Relaxed structures: Fm-3m KI(110) on P63/mmc K3P(0001)

4 cells of KI(110) on 5 of K3P(0001), with [1-10] along [1-100]; the film is strained by +0.6% and −1.5% in the plane and +1.0% along its normal. The learned potential PET-MAD placed the film on the substrate, for up to three pairs of terminations. DFT then relaxed up to 6 Å on each side of the interface, with the rest of the substrate held and the rest of the film rigid, and the same atoms of each slab alone.

The interface (32 I, 107 K and 25 P atoms), relaxed in r2SCAN+rVV10:
164
Lattice="0 9.7718 0 -14.1044 -4.8859 0 0 0 56" pbc="T T F"
K -14.096 -1.627 6.53
K -8.454 -1.627 6.53
K -11.275 3.259 6.53
K -5.633 3.259 6.53
K -2.812 8.145 6.53
P -11.287 -3.267 8.288
K -11.275 -0.002 8.273
K -5.633 -0.002 8.273
P -8.467 1.619 8.288
P -2.825 1.619 8.288
K -14.096 4.884 8.273
K -8.454 4.884 8.273
K -2.812 4.884 8.273
P -5.646 6.505 8.288
P -0.004 6.505 8.288
K -8.464 -1.63 9.981
K -11.284 3.255 9.981
K -5.643 3.255 9.981
K -0.001 3.256 9.981
K -2.822 8.141 9.981
K -11.284 -3.257 11.611
K -8.463 1.629 11.611
K -2.821 1.629 11.611
K -5.642 6.515 11.611
K 0 6.515 11.611
P -8.463 -1.629 13.295
K -11.284 0 13.295
K -5.642 0 13.295
K 0 0 13.295
P -11.284 3.257 13.295
P -5.642 3.257 13.295
P 0 3.257 13.295
K -8.463 4.886 13.295
K -2.821 4.886 13.295
P -2.821 8.143 13.295
K -11.284 -3.257 14.978
K -8.463 1.629 14.978
K -2.821 1.629 14.978
K -5.642 6.515 14.978
K 0 6.515 14.978
K -8.463 -1.629 16.595
K -11.284 3.257 16.595
K -5.642 3.257 16.595
K 0 3.257 16.595
K -2.821 8.143 16.595
P -11.284 -3.257 18.278
K -11.284 0 18.278
K -5.642 0 18.278
K 0 0 18.278
P -8.463 1.629 18.278
P -2.821 1.629 18.278
K -8.463 4.886 18.278
K -2.821 4.886 18.278
P -5.642 6.515 18.278
P 0 6.515 18.278
K -8.463 -1.629 19.961
K -11.284 3.257 19.961
K -5.642 3.257 19.961
K 0 3.257 19.961
K -2.821 8.143 19.961
K -11.284 -3.257 21.578
K -8.463 1.629 21.578
K -2.821 1.629 21.578
K -5.642 6.515 21.578
K 0 6.515 21.578
P -8.463 -1.629 23.262
K -11.284 0 23.262
K -5.642 0 23.262
K 0 0 23.262
P -11.284 3.257 23.262
P -5.642 3.257 23.262
P 0 3.257 23.262
K -8.463 4.886 23.262
K -2.821 4.886 23.262
P -2.821 8.143 23.262
K -11.284 -3.257 24.945
K -8.463 1.629 24.945
K -2.821 1.629 24.945
K -5.642 6.515 24.945
K 0 6.515 24.945
K -8.369 -1.621 26.54
K -5.601 3.219 26.528
K -0.089 3.265 26.538
K -2.868 8.107 26.529
K -11.281 3.335 26.858
K -11.284 0.097 27.816
P -8.447 1.614 28.15
P -0.015 6.494 28.151
P -11.285 -3.076 28.266
P -2.844 1.553 28.296
K -14.001 4.904 28.31
K -8.564 4.913 28.314
P -5.618 6.441 28.291
K -5.66 -0.08 28.471
K -2.805 4.804 28.465
K -6.036 3.225 29.795
K -2.419 8.101 29.795
K -13.96 -1.651 29.903
K -8.632 -1.634 29.91
K -13.152 1.859 31.144
K -9.418 1.886 31.136
K -11.288 5.744 31.373
K -3.323 1.758 31.503
K -5.148 6.66 31.496
I -0.423 0.187 32.124
I -6.583 0.278 32.106
I -8.043 5.084 32.124
I -1.896 5.157 32.104
I -11.291 -1.211 33.423
I -11.286 3.001 34.251
K -7.829 -2.013 34.476
K -0.643 2.87 34.474
K -7.589 2.761 34.584
K -0.883 7.643 34.585
I -4.167 2.822 34.671
I -4.304 7.71 34.669
K -11.287 0.379 36.986
I -7.761 0.379 36.986
K -4.235 0.379 36.986
I -0.709 0.379 36.986
K -11.287 5.265 36.986
I -7.761 5.265 36.986
K -4.235 5.265 36.986
I -0.709 5.265 36.986
I -11.287 -2.064 39.489
K -7.761 -2.064 39.489
I -11.287 2.822 39.489
K -7.761 2.822 39.489
I -4.235 2.822 39.489
K -0.709 2.822 39.489
I -4.235 7.708 39.489
K -0.709 7.708 39.489
K -11.287 0.379 41.992
I -7.761 0.379 41.992
K -4.235 0.379 41.992
I -0.709 0.379 41.992
K -11.287 5.265 41.992
I -7.761 5.265 41.992
K -4.235 5.265 41.992
I -0.709 5.265 41.992
I -11.287 -2.064 44.495
K -7.761 -2.064 44.495
I -11.287 2.822 44.495
K -7.761 2.822 44.495
I -4.235 2.822 44.495
K -0.709 2.822 44.495
I -4.235 7.708 44.495
K -0.709 7.708 44.495
K -11.282 0.381 47.035
I -7.759 0.38 46.991
K -4.23 0.381 47.035
I -0.706 0.38 46.991
K -11.282 5.267 47.035
I -7.759 5.266 46.991
K -4.23 5.266 47.035
I -0.706 5.266 46.991
K -7.762 -2.065 49.373
K -7.762 2.821 49.373
K -0.71 2.821 49.373
K -0.71 7.707 49.373
I -11.29 -2.059 49.484
I -11.29 2.826 49.484
I -4.237 2.826 49.484
I -4.237 7.712 49.484

The strained slab of Fm-3m KI(110) alone (32 I and 32 K atoms), relaxed in r2SCAN+rVV10:
64
Lattice="0 9.7718 0 -14.1044 -4.8859 0 0 0 30.72" pbc="T T F"
I -7.754 0.404 6.617
I -0.702 0.404 6.617
I -7.754 5.29 6.617
I -0.702 5.29 6.617
K -11.28 0.401 6.728
K -4.228 0.401 6.728
K -11.28 5.287 6.728
K -4.228 5.287 6.728
I -11.279 -2.04 9.109
K -7.751 -2.042 9.064
I -11.279 2.846 9.109
K -7.751 2.844 9.064
I -4.226 2.846 9.109
K -0.699 2.844 9.064
I -4.226 7.732 9.109
K -0.699 7.73 9.064
K -11.278 0.401 11.604
I -7.752 0.401 11.604
K -4.226 0.401 11.604
I -0.7 0.401 11.604
K -11.278 5.287 11.604
I -7.752 5.287 11.604
K -4.226 5.287 11.604
I -0.7 5.287 11.604
I -11.278 -2.042 14.108
K -7.752 -2.042 14.108
I -11.278 2.844 14.108
K -7.752 2.844 14.108
I -4.226 2.844 14.108
K -0.7 2.844 14.108
I -4.226 7.73 14.108
K -0.7 7.73 14.108
K -11.278 0.401 16.611
I -7.752 0.401 16.611
K -4.226 0.401 16.611
I -0.7 0.401 16.611
K -11.278 5.287 16.611
I -7.752 5.287 16.611
K -4.226 5.287 16.611
I -0.7 5.287 16.611
I -11.278 -2.042 19.114
K -7.752 -2.042 19.114
I -11.278 2.844 19.114
K -7.752 2.844 19.114
I -4.226 2.844 19.114
K -0.7 2.844 19.114
I -4.226 7.73 19.114
K -0.7 7.73 19.114
I -7.749 0.402 21.609
I -0.697 0.402 21.609
I -7.749 5.288 21.609
I -0.697 5.288 21.609
K -11.273 0.403 21.654
K -4.22 0.403 21.654
K -11.273 5.289 21.654
K -4.22 5.289 21.654
K -7.752 -2.043 23.992
K -7.752 2.843 23.992
K -0.7 2.843 23.992
K -0.7 7.729 23.992
I -11.28 -2.037 24.103
I -11.28 2.848 24.103
I -4.228 2.849 24.103
I -4.228 7.734 24.103
